Relaxed point defects in Zr16N31Li31 (P3m1)

Each is one defect in a periodic cell, named by the atoms that it adds and removes. Nearby atoms may have rearranged, and its site needn't be the most stable one. Unless it was free, the lattice is the bulk crystal's, which may come from another functional.

One N vacancy (Li62N61Zr32, net moment 1 μB), relaxed in r2SCAN:
155
Lattice="0 0 -10.8328 6.5643 -11.3696 0 -19.6928 11.3696 -10.8328" pbc="T T T"
Li -14.785 4.784 -19.58
Li -16.365 7.552 -19.592
Li -18.143 10.475 -19.586
Li -13.096 1.65 -19.473
Li -9.723 -0.008 -18.395
Li -14.722 2.915 -18.377
Li -11.529 2.921 -18.367
Li -17.983 8.425 -18.395
Li -13.124 5.664 -18.326
Li -14.81 8.55 -18.316
N -8.188 -0.939 -17.456
N -9.86 1.881 -17.494
N -14.777 4.749 -17.459
N -11.474 4.755 -17.457
N -16.41 7.561 -17.456
N -13.133 7.582 -17.458
N -13.12 1.956 -17.421
Zr -11.465 1.06 -16.357
Zr -6.565 -1.891 -16.282
Zr -8.203 0.941 -16.262
Zr -9.839 3.812 -16.254
Zr -14.773 6.631 -16.282
Zr -11.492 6.635 -16.276
Zr -13.15 3.787 -16.167
Zr -16.398 9.467 -16.121
N -9.873 0.007 -15.073
N -11.492 2.808 -15.05
N -8.211 2.847 -15.051
N -4.929 -2.842 -15.025
N -6.565 0.009 -15.038
N -13.132 5.69 -15.025
N -9.839 5.681 -15.038
N -14.787 8.537 -15.025
Li -3.316 -3.831 -14.168
Li -4.982 -0.955 -14.164
Li -8.139 -0.942 -14.159
Li -9.879 1.873 -14.184
Li -6.572 1.907 -14.174
Li -8.194 4.731 -14.174
Li -14.792 4.792 -14.164
Li -11.469 4.787 -14.168
Li -16.383 7.52 -14.159
Li -13.125 7.578 -14.166
Li -18.238 10.53 -14.118
Li -13.173 1.704 -14.05
Li -1.736 -2.843 -12.959
Li -9.805 -0.085 -12.971
Li -11.535 2.925 -12.959
Li -17.958 8.534 -12.971
Li -0.001 -5.672 -12.93
Li -4.896 -2.827 -12.902
Li -3.352 -0.072 -12.949
Li -6.56 0.027 -12.901
Li -8.217 2.837 -12.93
Li -4.904 2.831 -12.935
Li -14.742 2.939 -12.949
Li -13.128 5.654 -12.902
Li -9.829 5.675 -12.907
Li -14.792 8.54 -12.908
N 0 -3.771 -12.085
N -9.862 1.885 -12.085
N -3.268 1.887 -12.075
N 1.64 -6.634 -12.047
N -3.286 -3.807 -12.041
N -1.694 -0.973 -12.015
N -8.188 -0.943 -12.048
N -4.944 -0.939 -12.036
N -6.563 1.896 -12.047
N -13.133 1.953 -12.015
N -11.475 4.749 -12.041
N -8.207 4.738 -12.049
N -14.787 4.751 -12.036
N -16.406 7.562 -12.048
N -13.127 7.579 -12.042
N -18.005 10.395 -12.039
Zr 0.001 -1.939 -11.052
Zr -11.449 0.968 -11.052
Zr -1.692 0.977 -11.028
Zr -6.56 -1.899 -10.859
Zr -6.565 3.79 -10.856
Zr -14.763 6.631 -10.859
Zr -11.491 6.634 -10.855
Zr 3.281 -7.562 -10.819
Zr -1.657 -4.739 -10.828
Zr 1.651 -4.736 -10.821
Zr -8.202 0.938 -10.821
Zr -4.939 0.94 -10.819
Zr -9.852 3.804 -10.828
Zr -16.422 9.481 -10.776
Zr -3.256 -1.879 -10.743
Zr -13.129 3.759 -10.743
N 1.63 -2.834 -9.651
N -9.86 0.005 -9.651
N 4.919 -8.547 -9.637
N -0.002 -5.677 -9.639
N 3.274 -5.688 -9.623
N -4.926 -2.844 -9.611
N -1.627 -2.835 -9.641
N -6.565 0.008 -9.623
N -3.267 0.013 -9.637
N -11.487 2.827 -9.641
N -8.213 2.84 -9.639
N -4.924 2.843 -9.633
N -13.129 5.688 -9.611
N -9.839 5.681 -9.626
N -14.767 8.525 -9.62
Li 1.623 -6.64 -8.752
Li -3.312 -3.825 -8.75
Li -0.015 -3.711 -8.789
Li -8.159 -0.974 -8.759
Li -9.922 1.869 -8.789
Li -6.567 1.915 -8.752
Li -3.225 1.862 -8.775
Li -8.194 4.731 -8.757
Li -11.472 4.78 -8.75
Li -4.971 -0.957 -8.748
Li -13.137 7.585 -8.747
Li -1.412 -0.853 -8.64
Li 0 -5.655 -7.525
Li 3.262 -5.697 -7.494
Li -4.903 -2.836 -7.493
Li -1.73 -2.846 -7.534
Li -3.322 -0.077 -7.544
Li -6.564 0.024 -7.494
Li -8.231 2.827 -7.525
Li -4.899 2.828 -7.515
Li -9.837 5.679 -7.497
N 0.005 -3.771 -6.661
N -3.261 1.883 -6.663
N 1.639 -6.635 -6.634
N -3.291 -3.811 -6.624
N -1.69 -0.986 -6.588
N -4.937 -0.946 -6.626
N -6.563 1.898 -6.634
N -8.21 4.74 -6.643
Zr -1.669 0.964 -5.608
Zr -0.087 -1.971 -5.524
Zr 3.283 -7.573 -5.402
Zr -1.657 -4.755 -5.422
Zr 1.648 -4.737 -5.429
Zr -4.928 0.943 -5.402
Zr -6.561 3.788 -5.439
Zr -3.29 -1.875 -5.335
N 4.918 -8.53 -4.214
N -0.007 -5.682 -4.219
N 3.274 -5.689 -4.206
N -1.614 -2.821 -4.218
N 1.621 -2.823 -4.24
N -3.282 0.006 -4.214
N -4.922 2.842 -4.217
Li 0.003 -3.751 -3.351
Li -3.22 1.859 -3.359
Li 1.627 -6.631 -3.341
Li -1.498 -0.813 -3.217
Li 3.261 -5.701 -2.068
